Relaxed structures: Cmc21 Bi2SiO5(100) on P63mc ZnO(11-20)

1 cell of Bi2SiO5(100) on 1 of ZnO(11-20), with [001] along [0001]; the film is strained by +2.4% and −2.0% in the plane and −0.5% along its normal. The learned potential PET-MAD placed the film on the substrate, for up to three pairs of terminations. DFT then relaxed up to 6 Å on each side of the interface, with the rest of the substrate held and the rest of the film rigid, and the same atoms of each slab alone.

The interface (12 Bi, 58 O, 6 Si and 28 Zn atoms), relaxed in r2SCAN+rVV10:
104
Lattice="5.2019 0 0 0 5.5981 0 0 0 57.6" pbc="T T F"
O 3.242 0.98 6.618
O 0.642 4.628 6.62
Zn 5.065 0.711 6.863
Zn 2.465 4.895 6.866
O 0.631 1.843 8.239
Zn 2.601 1.911 8.188
Zn 0 3.692 8.187
O 3.232 3.761 8.238
O 3.218 0.95 9.836
O 0.618 4.651 9.836
Zn 5.193 0.916 9.869
Zn 2.592 4.683 9.871
O 0.627 1.866 11.458
Zn 2.603 1.866 11.458
Zn 0.002 3.732 11.458
O 3.228 3.732 11.458
Zn 0.002 0.933 13.074
O 3.228 0.933 13.074
O 0.627 4.665 13.074
Zn 2.603 4.665 13.074
O 0.627 1.866 14.69
Zn 2.603 1.866 14.69
Zn 0.002 3.732 14.69
O 3.228 3.732 14.69
Zn 0.002 0.933 16.306
O 3.228 0.933 16.306
O 0.627 4.665 16.306
Zn 2.603 4.665 16.306
O 0.627 1.866 17.922
Zn 2.603 1.866 17.922
Zn 0.002 3.732 17.922
O 3.228 3.732 17.922
Zn 0.002 0.933 19.538
O 3.228 0.933 19.538
O 0.627 4.665 19.538
Zn 2.603 4.665 19.538
O 0.627 1.866 21.154
Zn 2.603 1.866 21.154
Zn 0.002 3.732 21.154
O 3.228 3.732 21.154
Zn 0.005 0.938 22.777
O 3.234 0.922 22.751
O 0.633 4.674 22.752
Zn 2.606 4.658 22.777
Zn 2.593 1.857 24.348
Zn 5.194 3.737 24.348
O 0.62 1.875 24.399
O 3.221 3.718 24.398
O 3.234 0.887 25.923
O 0.634 4.705 25.924
Zn 0 0.964 26.04
Zn 2.601 4.628 26.04
Zn 2.563 1.766 27.521
Zn 5.165 3.823 27.521
O 0.613 1.971 27.66
O 3.214 3.618 27.658
O 3.378 0.564 28.823
O 0.776 5.025 28.825
Bi 0.015 1.135 29.761
Bi 2.616 4.454 29.759
O 1.951 0.731 31.142
O 4.55 4.866 31.147
O 3.602 2.629 32.159
O 1 2.964 32.159
Si 2.175 1.792 32.332
Si 4.775 3.801 32.333
O 2.167 1.145 33.808
O 4.768 4.446 33.81
Bi 4.529 1.216 34.822
Bi 1.929 4.372 34.825
O 0.72 0.049 36.121
O 3.321 2.743 36.094
O 0.72 2.845 36.095
O 3.321 5.544 36.122
Bi 1.929 1.571 37.391
Bi 4.529 4.017 37.392
O 4.855 1.811 38.489
O 2.253 3.781 38.484
O 3.334 0.145 39.876
Si 4.743 1.004 39.875
Si 2.143 4.586 39.873
O 0.734 5.445 39.875
O 4.855 1.813 41.261
O 2.253 3.775 41.257
Bi 1.929 1.573 42.357
Bi 4.529 4.015 42.354
O 0.72 0.046 43.627
O 3.321 5.542 43.626
O 3.321 2.745 43.654
O 0.72 2.848 43.653
Bi 4.529 1.218 44.924
Bi 1.929 4.37 44.923
O 2.194 1.21 45.93
O 4.793 4.39 45.929
Si 2.121 1.802 47.429
Si 4.721 3.799 47.428
O 0.689 2.619 47.64
O 3.289 2.982 47.641
O 2.351 0.66 48.545
O 4.955 4.944 48.541
Bi 4.408 1.013 49.974
Bi 1.805 4.583 49.974
O 0.949 0.538 50.971
O 3.549 5.056 50.97

The strained slab of Cmc21 Bi2SiO5(100) alone (12 Bi, 30 O and 6 Si atoms), relaxed in r2SCAN+rVV10:
48
Lattice="5.2019 0 0 0 5.5981 0 0 0 35.84" pbc="T T F"
O 3.335 0.563 6.851
O 0.734 5.028 6.851
Bi 5.114 1.02 7.806
Bi 2.513 4.57 7.806
O 1.923 0.638 9.262
O 4.523 4.953 9.265
O 3.586 2.635 10.144
O 0.985 2.956 10.145
Si 2.166 1.792 10.364
Si 4.766 3.799 10.366
O 2.164 1.207 11.869
O 4.764 4.383 11.871
Bi 4.512 1.214 12.867
Bi 1.911 4.37 12.87
O 3.303 2.741 14.139
O 0.702 2.843 14.14
O 0.703 0.047 14.166
O 3.303 5.542 14.167
Bi 1.912 1.569 15.436
Bi 4.512 4.015 15.437
O 4.837 1.81 16.533
O 2.235 3.779 16.529
O 3.317 0.143 17.921
Si 4.726 1.002 17.92
Si 2.125 4.584 17.917
O 0.716 5.443 17.919
O 4.838 1.811 19.306
O 2.236 3.773 19.302
Bi 1.911 1.571 20.402
Bi 4.512 4.013 20.399
O 0.702 0.044 21.672
O 3.303 2.743 21.698
O 0.703 2.846 21.698
O 3.303 5.54 21.671
Bi 4.512 1.216 22.969
Bi 1.912 4.368 22.968
O 2.177 1.208 23.975
O 4.776 4.388 23.974
Si 2.103 1.8 25.474
Si 4.704 3.797 25.473
O 0.671 2.617 25.684
O 3.272 2.98 25.686
O 2.333 0.658 26.59
O 4.938 4.942 26.586
Bi 4.39 1.011 28.019
Bi 1.787 4.581 28.019
O 0.931 0.536 29.016
O 3.531 5.054 29.015
